Relaxed point defects in ScGa7N8 (Cm)

Each is one defect in a periodic cell, named by the atoms that it adds and removes. Nearby atoms may have rearranged, and its site needn't be the most stable one. Unless it was free, the lattice is the bulk crystal's, which may come from another functional.

One interstitial Ni atom (Ga28N32NiSc4, charge +2, atomic moments summing to 1.9 μB), loosely relaxed in r2SCAN:
65
Lattice="-5.2125 6.4452 5.5856 5.2125 6.4452 -5.5856 -5.2211 6.4452 -5.5887" pbc="T T T"
Ga 0.117 11.356 -8.333
N -0.679 9.679 -7.579
Ga -2.532 12.915 -7.436
N -0.573 12.916 -7.434
Ga -2.727 9.678 -7.28
Ga -5.078 16.127 -5.664
Sc -5.189 6.443 -5.576
N -3.119 6.457 -5.578
Ga 0.004 6.484 -5.566
N 1.993 6.55 -5.621
Sc 0.015 9.679 -5.611
N 2.087 9.68 -5.594
Sc -5.189 12.917 -5.577
N -3.119 12.901 -5.579
Ga 0.004 12.874 -5.565
N -3.137 16.124 -5.588
Ga -5.209 9.679 -5.532
N -3.224 9.678 -5.473
Ga -2.564 8.041 -4.587
N -0.625 8.025 -4.606
N -5.832 8.115 -4.596
Ga 2.661 8.115 -4.621
N -5.831 11.244 -4.598
Ga -2.565 11.316 -4.589
N -0.625 11.333 -4.604
Ga -2.528 14.501 -4.642
N -5.854 14.618 -4.584
N -5.855 17.633 -4.583
Ni -6.837 16.125 -3.745
N -3.173 4.828 -2.793
N 2.027 4.845 -2.779
Ga 0.032 4.861 -2.777
Ga -5.168 8.093 -2.781
Ga 0.054 8.051 -2.802
N 2.01 8.053 -2.78
Ga -5.167 11.266 -2.783
Ga 0.053 11.308 -2.8
N -3.174 14.531 -2.792
N -3.207 8.078 -2.744
N -3.206 11.281 -2.744
Ga -5.097 14.448 -2.749
Ga -2.509 3.234 -1.851
Ga -2.563 6.448 -1.893
N -0.624 6.461 -1.926
Ga -7.784 9.68 -1.896
N -5.85 9.68 -1.937
N -0.55 9.679 -1.875
N -5.785 12.887 -1.85
Ga -2.563 12.911 -1.892
N -0.624 12.899 -1.925
N -0.542 3.235 -1.84
Ga -2.507 9.679 -1.849
Ga -7.744 12.888 -1.849
N -3.22 6.363 -0.037
Sc -5.181 9.679 -0.008
N -3.068 9.678 0.055
Ga -2.697 7.901 0.88
Ga -7.741 11.302 0.943
Ga -2.699 11.455 0.879
Ga -2.551 4.801 0.965
N -5.793 7.998 0.983
N -5.793 11.359 0.982
N -3.203 4.861 2.805
Ga -5.18 8.054 2.81
N -3.185 8.066 2.806

One interstitial Ni atom (Ga28N32NiSc4, charge +4), loosely relaxed in r2SCAN:
65
Lattice="-5.2125 6.4452 5.5856 5.2125 6.4452 -5.5856 -5.2211 6.4452 -5.5887" pbc="T T T"
Ga 0.099 11.355 -8.33
N -0.784 9.666 -7.698
Ga -2.549 12.908 -7.438
N -0.6 12.899 -7.446
Ga -2.8 9.667 -7.224
N 1.961 6.571 -5.651
Sc -0.041 9.666 -5.655
Ga -5.088 16.112 -5.69
N -3.168 6.453 -5.589
Ga -0.031 6.485 -5.58
N 2.033 9.666 -5.616
Ga -0.031 12.846 -5.581
Sc -5.24 12.937 -5.567
N -3.169 12.879 -5.588
N -3.166 16.111 -5.602
Sc -5.239 19.287 -5.567
Ga -5.247 9.666 -5.529
N -3.263 9.666 -5.442
Ga -2.546 14.489 -4.664
Ga -2.597 8.027 -4.574
N -0.656 8.026 -4.62
N -5.854 8.086 -4.612
Ga 2.633 8.119 -4.634
N -5.854 11.246 -4.612
Ga -2.598 11.305 -4.573
N -0.657 11.306 -4.62
N -5.964 14.709 -4.533
N -5.965 17.514 -4.533
N -3.203 4.815 -2.818
Ga -0.009 4.833 -2.79
N 2.043 4.78 -2.817
Ga 0.04 8.039 -2.822
N 1.989 8.03 -2.795
Ga -5.19 8.082 -2.788
Ga -5.19 11.25 -2.787
Ga 0.04 11.294 -2.821
N -3.202 14.518 -2.817
N -3.226 8.068 -2.723
N -3.226 11.265 -2.722
Ga -5.113 14.423 -2.745
Ga -2.535 3.221 -1.864
Ga -2.578 6.425 -1.913
N -0.625 6.442 -1.926
Ga -7.805 9.666 -1.909
N -5.871 9.666 -1.94
Ga -2.497 9.666 -1.858
N -0.56 9.666 -1.882
Ga -7.76 12.87 -1.853
N -5.812 12.879 -1.86
Ga -2.577 12.908 -1.912
N -0.625 12.891 -1.925
N -0.565 3.221 -1.845
N -3.252 6.315 -0.066
Sc -5.186 9.666 -0.02
N -3.023 9.666 0.138
Ga -2.772 7.825 0.852
Ga -7.759 11.288 0.922
Ga -2.769 11.506 0.852
Ga -2.579 4.768 0.952
N -5.806 7.985 0.963
N -5.807 11.347 0.964
Ni -1.789 9.665 1.839
N -3.223 4.858 2.791
Ga -5.222 8.054 2.796
N -3.168 8.108 2.768

One interstitial Ni atom (Ga28N32NiSc4), relaxed in r2SCAN:
65
Lattice="-5.2125 6.4452 5.5856 5.2125 6.4452 -5.5856 -5.2211 6.4452 -5.5887" pbc="T T T"
Ga 0.07 11.376 -8.312
Ga -2.582 12.893 -7.45
Ga -2.681 9.667 -7.439
N -0.692 9.677 -7.402
N -0.618 12.932 -7.427
Ga -0.009 6.438 -5.552
N 1.972 6.454 -5.584
Ga -5.229 9.665 -5.564
N -3.246 9.666 -5.56
N 2.067 9.667 -5.587
N -3.142 12.888 -5.593
Ga -0.011 12.895 -5.553
N -3.177 16.112 -5.603
Sc -0.003 9.667 -5.541
N -5.86 14.462 -4.68
N -5.862 17.757 -4.668
Ga -2.597 8.044 -4.636
N -0.663 7.975 -4.6
N -5.881 8.129 -4.604
Ga 2.618 8.065 -4.636
N -5.881 11.203 -4.604
Ga -2.598 11.289 -4.636
N -0.664 11.358 -4.599
Ga -2.595 14.48 -4.639
Ni -6.184 16.097 -3.723
N -3.221 4.834 -2.778
Ga -0.022 4.846 -2.79
N 1.932 4.863 -2.77
Ga -0.001 8.026 -2.801
N 1.96 8.044 -2.787
Ga -5.214 8.084 -2.804
N -3.256 8.069 -2.789
Ga -5.214 11.249 -2.805
N -3.257 11.265 -2.789
Ga 0 11.308 -2.801
N -3.219 14.498 -2.778
Ga -5.139 14.399 -2.727
N -0.696 6.446 -1.956
N -5.9 9.667 -1.958
N -0.695 12.886 -1.952
Ga -2.573 3.221 -1.852
N -0.611 3.221 -1.854
Ga -2.618 6.465 -1.87
Ga -7.826 9.667 -1.912
Ga -2.581 9.667 -1.869
N -0.612 9.668 -1.903
Ga -7.796 12.885 -1.864
Ga -2.617 12.867 -1.87
N -5.831 12.847 -1.84
Ga 0.101 9.666 -0.116
Sc 0.006 0.037 -0.03
N -3.242 6.432 0
Sc 0.008 6.401 -0.035
Sc -5.256 9.665 -0.018
N -3.192 9.667 -0.031
N -8.357 12.89 -0.006
Ga -2.594 4.823 0.95
Ga -2.639 8.048 0.94
Ga -7.807 11.298 0.947
Ga -2.639 11.283 0.943
N -5.868 7.999 0.984
N -5.868 11.334 0.983
N -3.252 4.844 2.799
Ga -5.235 8.04 2.798
N -3.28 8.026 2.816

One interstitial Ni atom (Ga28N32NiSc4, charge +1, atomic moments summing to 1 μB), relaxed in r2SCAN:
65
Lattice="-5.2125 6.4452 5.5856 5.2125 6.4452 -5.5856 -5.2211 6.4452 -5.5887" pbc="T T T"
Ga 0.081 11.382 -8.336
N -0.685 9.668 -7.591
Ga -2.709 9.668 -7.437
Ga -2.579 12.905 -7.437
N -0.615 12.924 -7.424
Ga -5.09 16.112 -5.702
N -3.139 6.442 -5.578
Ga -0.019 6.45 -5.556
N 1.962 6.49 -5.597
Ga -5.218 9.666 -5.558
N -3.226 9.666 -5.562
Sc -0.038 9.666 -5.627
N 2.032 9.666 -5.593
N -3.137 12.891 -5.578
Ga -0.022 12.881 -5.557
N -3.173 16.112 -5.589
Ga -2.595 8.044 -4.622
N -0.655 8.004 -4.616
N -5.877 8.133 -4.6
Ga 2.616 8.087 -4.633
N -5.877 11.199 -4.6
Ga -2.595 11.288 -4.622
N -0.656 11.328 -4.616
N -5.868 14.432 -4.603
Ga -2.574 14.483 -4.638
N -5.869 17.785 -4.602
Ni -6.461 16.106 -3.897
N -3.214 4.829 -2.784
Ga -0.031 4.854 -2.778
N 1.926 4.875 -2.751
Ga 0.011 8.037 -2.811
N 1.97 8.047 -2.783
Ga -5.213 8.089 -2.792
N -3.252 8.076 -2.773
Ga -5.213 11.245 -2.792
N -3.252 11.257 -2.773
Ga 0.012 11.297 -2.812
Ga -5.131 14.395 -2.751
N -3.214 14.505 -2.783
N -0.693 6.461 -1.95
N -0.692 12.872 -1.95
Ga -2.616 6.463 -1.876
Ga -7.817 9.667 -1.901
N -5.888 9.667 -1.926
Ga -2.554 9.666 -1.852
N -0.593 9.667 -1.89
Ga -7.791 12.875 -1.851
Ga -2.616 12.87 -1.877
Ga -2.568 3.221 -1.849
N -0.608 3.222 -1.845
N -5.827 12.854 -1.837
Sc 0.012 0.047 -0.028
N -3.253 6.395 -0.012
Sc 0.014 6.393 -0.028
Sc -5.189 9.666 -0.003
N -3.086 9.665 0.038
Ga -7.786 11.295 0.947
Ga -2.596 4.8 0.953
Ga -2.694 7.944 0.959
N -5.844 8.001 0.982
N -5.845 11.331 0.982
Ga -2.69 11.384 0.961
N -3.242 4.842 2.802
Ga -5.243 8.035 2.808
N -3.286 8.014 2.834

One interstitial Ni atom (Ga28N32NiSc4, charge +3, atomic moments summing to 1 μB), loosely relaxed in r2SCAN:
65
Lattice="-5.2125 6.4452 5.5856 5.2125 6.4452 -5.5856 -5.2211 6.4452 -5.5887" pbc="T T T"
Ga 0.099 11.367 -8.377
N -0.767 9.666 -7.742
N -0.603 12.9 -7.459
Ga -2.56 12.909 -7.447
Ga -2.798 9.667 -7.307
N 1.957 6.561 -5.653
Sc -0.053 9.666 -5.695
Ga -5.1 16.111 -5.693
Ga -0.032 6.478 -5.592
N 2.021 9.666 -5.629
N -3.153 12.885 -5.591
Ga -0.032 12.854 -5.592
N -3.173 16.111 -5.608
Ga -5.234 9.666 -5.55
N -3.245 9.667 -5.495
Ga -2.549 14.494 -4.672
Ga -2.593 8.032 -4.598
N -0.651 8.03 -4.639
N -5.861 8.102 -4.618
Ga 2.627 8.121 -4.645
N -5.861 11.23 -4.618
Ga -2.593 11.3 -4.598
N -0.651 11.303 -4.639
N -5.914 14.622 -4.592
N -5.914 17.6 -4.592
N -3.199 4.818 -2.822
Ga -0.014 4.846 -2.799
N 1.993 4.832 -2.8
Ga 0.037 8.042 -2.834
N 1.99 8.04 -2.802
Ga -5.196 8.085 -2.797
Ga -5.196 11.248 -2.797
Ga 0.037 11.291 -2.834
Ga -5.113 14.41 -2.792
N -3.199 14.515 -2.822
N -3.231 8.076 -2.743
N -3.231 11.257 -2.743
N -0.647 6.452 -1.95
N -0.647 12.881 -1.95
Ga -2.542 3.221 -1.876
N -0.574 3.221 -1.858
Ga -2.587 6.435 -1.917
Ga -7.804 9.666 -1.91
N -5.866 9.666 -1.931
Ga -2.494 9.666 -1.859
N -0.558 9.666 -1.898
Ga -7.773 12.87 -1.862
N -5.816 12.878 -1.873
Ga -2.587 12.898 -1.917
N -3.256 6.326 -0.068
Sc -0.002 6.459 -0.011
Sc -5.147 9.666 -0.017
N -8.365 12.893 -0.005
Sc -0.002 12.873 -0.011
N -2.984 9.666 0.137
Ga -2.586 4.767 0.941
Ga -2.737 7.814 0.889
N -5.81 7.994 0.95
Ga -7.761 11.283 0.913
N -5.81 11.338 0.95
Ga -2.738 11.518 0.89
Ni -1.715 9.666 1.771
N -3.222 4.848 2.784
Ga -5.226 8.042 2.787
N -3.219 8.057 2.785
